Relaxed structures: P63/mmc GaS(0001) on F-43m BeSe(111)A

4 cells of GaS(0001) on 4 of BeSe(111)A, with [2-1-10] along [10-1]; the film is strained by +1.9% and +1.9% in the plane and −0.8% along its normal. The learned potential PET-MAD placed the film on the substrate, for up to three pairs of terminations. DFT then relaxed up to 6 Å on each side of the interface, with the rest of the substrate held and the rest of the film rigid, and the same atoms of each slab alone.

The interface (32 Be, 24 Ga, 24 S and 32 Se atoms), relaxed in r2SCAN+rVV10:
112
Lattice="7.291 0 0 3.6455 6.3142 0 0 0 57.6" pbc="T T F"
Be 1.828 3.153 6.923
Se 5.47 1.049 6.988
Se 1.827 1.054 7.021
Se 3.643 4.205 7.022
Se 7.3 4.203 7.021
Be 3.772 2.031 7.891
Be 7.172 2.031 7.888
Be 9.114 5.4 7.891
Be 5.473 5.257 7.962
Se 3.65 2.103 10.121
Se 7.291 2.102 10.118
Se 5.47 5.261 10.138
Se 9.116 5.264 10.121
Be 3.667 0.012 10.862
Be 7.273 0.012 10.863
Be 5.471 3.134 10.862
Be 1.823 3.156 10.856
Se 0 0 13.086
Se 3.646 0 13.086
Se 1.823 3.157 13.086
Se 5.468 3.157 13.086
Be 1.823 1.052 13.83
Be 5.468 1.052 13.83
Be 3.646 4.209 13.83
Be 7.291 4.209 13.83
Se 1.823 1.052 16.063
Se 5.468 1.052 16.063
Se 3.646 4.209 16.063
Se 7.291 4.209 16.063
Be 3.646 2.105 16.807
Be 7.291 2.105 16.807
Be 5.468 5.262 16.807
Be 9.114 5.262 16.807
Se 3.646 2.105 19.039
Se 7.291 2.105 19.039
Se 5.468 5.262 19.039
Se 9.114 5.262 19.039
Be 0 0 19.784
Be 3.646 0 19.784
Be 1.823 3.157 19.784
Be 5.468 3.157 19.784
Se 0 0 22.016
Se 3.646 0 22.016
Se 1.823 3.157 22.016
Se 5.468 3.157 22.016
Be 1.823 1.052 22.76
Be 5.468 1.052 22.76
Be 3.646 4.209 22.76
Be 7.291 4.209 22.76
Se 1.816 1.05 24.986
Se 5.472 1.05 24.986
Se 3.644 4.216 24.986
Se 7.289 4.21 24.981
Be 3.644 2.105 25.669
Be 7.289 2.11 25.753
Be 5.471 5.26 25.753
Be 9.107 5.26 25.754
Se 3.643 2.106 27.946
Se 7.288 2.011 27.984
Se 5.384 5.31 27.984
Se 9.193 5.31 27.985
Be 5.561 3.213 28.283
Be 9.016 3.213 28.285
Be 7.289 6.205 28.284
S 7.29 0.001 30.844
S 3.645 0.002 30.88
S 1.823 3.157 30.879
S 5.466 3.156 30.88
Ga 1.793 1.036 31.907
Ga 5.496 1.036 31.907
Ga 3.645 4.243 31.907
Ga 7.29 4.21 31.907
Ga 1.823 1.054 34.346
Ga 5.465 1.054 34.346
Ga 3.644 4.208 34.346
Ga 7.29 4.21 34.351
S 3.644 0.001 35.386
S 7.29 0.001 35.386
S 5.467 3.158 35.386
S 9.112 3.158 35.386
S 1.822 1.048 38.529
S 5.468 1.048 38.529
S 3.645 4.205 38.529
S 7.291 4.205 38.529
Ga 1.822 3.153 39.574
Ga 5.468 3.153 39.574
Ga 3.645 6.31 39.574
Ga 7.291 6.31 39.574
Ga 0.003 0 42.015
Ga 3.648 0 42.015
Ga 1.825 3.157 42.015
Ga 5.471 3.157 42.015
S 1.826 1.052 43.06
S 5.471 1.052 43.06
S 3.648 4.21 43.06
S 7.294 4.21 43.06
S 0.005 0.006 46.199
S 3.651 0.006 46.199
S 1.828 3.163 46.199
S 5.474 3.163 46.199
Ga 1.83 1.059 47.245
Ga 5.476 1.059 47.245
Ga 3.653 4.216 47.245
Ga 7.298 4.216 47.245
Ga 1.829 1.056 49.693
Ga 5.475 1.056 49.693
Ga 3.652 4.213 49.693
Ga 7.298 4.213 49.693
S 0.007 0.003 50.746
S 3.653 0.003 50.746
S 1.83 3.161 50.746
S 5.475 3.161 50.746

The strained slab of P63/mmc GaS(0001) alone (24 Ga and 24 S atoms), relaxed in r2SCAN+rVV10:
48
Lattice="7.291 0 0 3.6455 6.3142 0 0 0 33.6" pbc="T T F"
S 3.64 0.002 6.869
S 7.286 0.001 6.868
S 5.463 3.158 6.869
S 9.109 3.159 6.869
Ga 1.817 1.054 7.911
Ga 5.463 1.053 7.911
Ga 3.64 4.211 7.911
Ga 7.286 4.211 7.911
Ga 1.818 1.054 10.349
Ga 5.464 1.054 10.349
Ga 3.641 4.211 10.349
Ga 7.286 4.211 10.349
S 3.641 0.002 11.392
S 7.287 0.002 11.392
S 5.464 3.159 11.392
S 9.11 3.159 11.392
S 1.82 1.049 14.534
S 5.465 1.049 14.534
S 3.642 4.206 14.534
S 7.288 4.206 14.534
Ga 5.465 3.154 15.58
Ga 9.111 3.154 15.58
Ga 7.288 6.311 15.58
Ga 10.933 6.311 15.58
Ga 0 0.001 18.02
Ga 3.645 0.001 18.02
Ga 1.823 3.158 18.02
Ga 5.468 3.158 18.02
S 1.823 1.053 19.065
S 5.468 1.053 19.065
S 3.646 4.21 19.065
S 7.291 4.21 19.065
S 3.648 0.006 22.204
S 7.294 0.006 22.204
S 5.471 3.163 22.204
S 9.116 3.163 22.204
Ga 1.827 1.06 23.251
Ga 5.473 1.06 23.251
Ga 3.65 4.217 23.251
Ga 7.296 4.217 23.251
Ga 1.827 1.057 25.699
Ga 5.472 1.057 25.699
Ga 3.649 4.214 25.699
Ga 7.295 4.214 25.699
S 0.005 0.004 26.751
S 3.65 0.004 26.751
S 1.827 3.161 26.751
S 5.473 3.161 26.751

The interface (32 Be, 24 Ga, 24 S and 32 Se atoms), relaxed in r2SCAN+rVV10:
112
Lattice="7.291 0 0 3.6455 6.3142 0 0 0 60.48" pbc="T T F"
Se 1.846 1.063 7.043
Se 5.451 1.058 7.038
Se 3.643 4.186 7.038
Be 3.651 2.104 7.906
Be 7.292 1.642 7.965
Be 5.066 5.489 7.965
Be 9.51 5.487 7.963
Se 3.647 2.105 10.14
Se 7.293 2.123 10.114
Se 5.487 5.253 10.116
Se 9.098 5.252 10.112
Be 0 0 10.868
Be 3.647 0.022 10.862
Be 1.843 3.148 10.863
Be 5.451 3.147 10.862
Se 0 0 13.09
Se 3.646 0 13.09
Se 1.823 3.157 13.09
Se 5.468 3.157 13.09
Be 1.823 1.052 13.834
Be 5.468 1.052 13.834
Be 3.646 4.209 13.834
Be 7.291 4.209 13.834
Se 1.823 1.052 16.066
Se 5.468 1.052 16.066
Se 3.646 4.209 16.066
Se 7.291 4.209 16.066
Be 3.646 2.105 16.81
Be 7.291 2.105 16.81
Be 5.468 5.262 16.81
Be 9.114 5.262 16.81
Se 3.646 2.105 19.043
Se 7.291 2.105 19.043
Se 5.468 5.262 19.043
Se 9.114 5.262 19.043
Be 0 0 19.787
Be 3.646 0 19.787
Be 1.823 3.157 19.787
Be 5.468 3.157 19.787
Se 0 0 22.019
Se 3.646 0 22.019
Se 1.823 3.157 22.019
Se 5.468 3.157 22.019
Be 1.823 1.052 22.763
Be 5.468 1.052 22.763
Be 3.646 4.209 22.763
Be 7.291 4.209 22.763
Se 1.815 1.059 24.969
Se 5.46 1.053 25.027
Se 3.587 4.213 24.986
Se 7.336 4.215 24.986
Be 5.461 5.232 25.56
Be 3.631 2.108 25.732
Be 7.287 2.11 25.73
Be 9.105 5.31 25.921
Se 5.452 5.184 27.697
Se 3.588 2.09 28.005
Se 7.318 2.092 27.997
Be 5.453 3.134 28.175
Se 9.098 5.404 28.306
Be 9.098 3.28 28.393
Be 0.388 0.002 28.96
Be 3.189 0.015 28.979
Se 1.779 0.287 30.569
S 5.305 2.714 33.53
S 1.66 2.724 33.55
S 3.468 5.866 33.556
S 7.149 5.864 33.568
Ga 3.483 1.664 34.586
Ga 7.127 1.664 34.584
Ga 5.305 4.82 34.579
Ga 8.955 4.814 34.621
Ga 3.482 1.664 37.029
Ga 7.126 1.663 37.028
Ga 5.304 4.817 37.025
Ga 8.951 4.818 37.045
S 1.659 2.714 38.072
S 5.304 2.714 38.072
S 3.482 5.871 38.072
S 7.127 5.871 38.072
S 3.483 1.667 41.214
S 7.128 1.667 41.214
S 5.305 4.824 41.214
S 8.951 4.824 41.214
Ga 1.66 2.719 42.26
Ga 5.305 2.719 42.26
Ga 3.483 5.876 42.26
Ga 7.128 5.876 42.26
Ga 1.663 2.715 44.7
Ga 5.308 2.715 44.7
Ga 3.486 5.872 44.7
Ga 7.131 5.872 44.7
S 3.486 1.663 45.745
S 7.131 1.663 45.745
S 5.309 4.82 45.745
S 8.954 4.82 45.745
S 1.666 2.709 48.884
S 5.311 2.709 48.884
S 3.488 5.866 48.884
S 7.134 5.866 48.884
Ga 3.49 1.656 49.931
Ga 7.136 1.656 49.931
Ga 5.313 4.813 49.931
Ga 8.959 4.813 49.931
Ga 3.49 1.659 52.379
Ga 7.135 1.659 52.379
Ga 5.312 4.816 52.379
Ga 8.958 4.816 52.379
S 1.668 2.712 53.431
S 5.313 2.712 53.431
S 3.49 5.869 53.431
S 7.136 5.869 53.431
